Relaxed structures from a DFT study of an interstitial O2 molecule in amorphous InGaZnO4 (cooled at 3 K/ps)

They can include metastable forms and reference structures, such as a clean host or a free molecule. Learned potentials proposed many of the starting structures, and made any amorphous part.

A periodic cell (Ga24In24O98Zn24, charge -2), relaxed in HSE06:
170
Lattice="12.899 0 0 0 12.899 0 0 0 12.899" pbc="T T T"
O 11.264 3.379 0.024
O 5.222 3.804 0.222
O 5.498 6.595 0.232
O 1.784 2.888 0.283
O 7.865 4.508 0.287
O 2.325 7.75 0.508
O 8.117 8.14 0.465
O 11.024 8.56 0.521
O 0.271 5.238 0.788
O 8.664 10.945 0.75
Ga 9.659 7.327 0.939
Zn 2.091 0.918 1.028
O 6.912 1.636 1.021
Ga 6.284 5.099 1.047
Ga 5.212 1.056 1.137
Zn 3.551 3.494 1.141
In 4.431 8.329 1.154
Zn 1.53 9.6 1.174
O 3.361 10.25 1.188
In 8.446 0.166 1.301
In 12.881 3.289 1.448
In 9.773 4.3 1.365
Zn 10.383 10.154 1.411
O 5.29 12.13 1.516
Ga 11.557 0.221 1.676
In 1.784 6.191 1.794
Zn 7.611 9.471 1.883
O 0.201 1.255 2.045
O 3.71 1.717 1.951
O 10.127 1.264 2.111
O 9.577 6.229 2.409
Ga 3.77 11.526 2.416
O 2.973 4.687 2.458
O 11.201 11.524 2.464
O 5.837 9.055 2.591
O 2.236 12.494 2.709
O 11.43 3.985 2.79
O 6.142 5.411 2.825
O 3.405 7.352 2.862
O 9.317 9.314 2.936
O 8.635 3.606 2.968
O 1.151 9.557 3.03
O 8.036 12.255 3.186
O 0.722 6.755 3.472
Ga 1.124 0.767 3.649
O 5.638 1.483 3.69
Zn 10.136 2.406 3.714
Zn 11.92 5.641 3.672
In 8.02 5.46 3.762
In 4.219 5.622 3.836
Zn 7.208 2.549 3.896
O 1.972 2.299 4.04
Ga 1.973 8.148 3.963
In 9.63 11.207 4.001
Zn 6.306 12.574 3.994
Ga 3.886 2.01 4.136
O 4.651 11.326 4.059
Ga 5.052 9.411 4.2
Zn 9.967 8.298 4.459
In 0.277 10.516 4.605
O 12.811 12.66 4.561
O 3.391 9.016 4.831
O 4.095 3.692 4.9
O 11.225 10.096 4.921
O 8.7 1.868 5.025
O 11.273 6.919 5.042
O 8.409 6.94 5.081
O 11.461 2.146 5.196
O 7.231 4.083 5.229
O 0.001 4.614 5.335
Zn 1.904 3.828 5.367
O 5.159 6.227 5.571
O 6.092 9.113 5.618
O 8.465 10.331 5.643
Zn 3.45 11.933 5.571
O 3.544 0.915 5.717
O 2.333 5.81 5.693
O 1.017 8.553 5.675
Ga 11.714 0.487 5.866
O 6.862 12.559 5.887
Zn 5.571 4.214 6.038
In 0.321 6.627 5.997
Zn 6.709 7.348 6.018
O 10.084 12.477 5.981
O 1.634 11.197 6.106
Ga 8.44 0.511 6.199
Ga 11.684 3.624 6.217
Zn 9.838 6.479 6.342
O 9.175 9.24 6.32
Zn 8.446 3.364 6.531
O 10.081 4.517 6.451
Zn 10.595 10.51 6.724
In 2.687 9.361 6.788
In 6.455 10.761 6.762
O 4.273 10.87 6.975
O 1.853 2.942 7.193
In 3.718 5.99 7.189
Ga 3.057 1.567 7.392
O 12.569 0.54 7.471
O 7.951 1.614 7.638
O 5.309 4.708 7.859
O 7.096 7.155 7.894
O 3.53 7.861 7.929
O 0.062 6.238 8.046
In 0.833 11.827 8.033
O 11.929 3.451 8.065
O 10.096 7.271 8.088
O 11.844 10.714 8.082
O 4.601 2.116 8.255
O 7.78 10.421 8.292
Zn 6.199 1.052 8.547
O 8.399 4.156 8.502
Zn 10.338 4.756 8.488
O 2.67 0.147 8.632
In 0.955 4.369 8.557
In 8.498 8.466 8.574
O 2.207 10.36 8.716
Ga 3.998 11.324 8.807
O 5.715 12.129 8.818
Zn 11.797 1.63 8.861
O 2.943 4.951 8.89
In 6.761 5.542 9.143
Ga 4.315 3.674 9.237
Zn 11.69 7.2 9.221
Ga 8.534 2.502 9.348
O 5.056 9.753 9.409
O 9.983 1.386 9.614
Ga 4.211 8.162 9.601
Ga 6.669 10.619 9.747
Ga 11.334 10.702 9.835
O 7.173 1.579 10.239
O 10.782 5.515 10.2
O 5.281 6.895 10.334
O 11.496 8.906 10.328
O 0.128 11.568 10.276
O 5.721 4.11 10.439
O 3.116 2.726 10.51
O 7.804 9.113 10.508
O 0.546 4.237 10.61
O 9.836 11.357 10.587
O 12.499 1.557 10.654
O 7.911 6.33 10.708
O 2.707 8.354 10.684
Zn 8.487 12.885 10.702
In 3.244 0.703 10.81
In 1.862 10.286 10.821
O 3.59 11.488 10.784
O 8.988 3.428 11.083
Ga 9.195 5.245 11.284
O 7.002 11.582 11.287
Ga 0.083 0.052 11.545
Ga 2.003 3.742 11.549
O 0.175 7.056 11.492
Zn 4.757 5.365 11.632
In 10.617 1.832 11.664
Ga 2.013 7.036 11.726
In 6.745 7.783 11.769
Zn 8.629 10.365 11.818
In 12.096 5.191 11.867
O 2.819 5.394 11.921
Ga 12.189 8.602 12.007
In 7.079 2.727 12.076
O 1.773 0.095 12.211
O 4.756 0.626 12.24
O 8.878 0.967 12.334
O 0.587 9.851 12.417
In 5.148 11.372 12.371
O 5.462 9.327 12.503
O 10.207 5.894 12.729
O 11.627 0.09 12.756
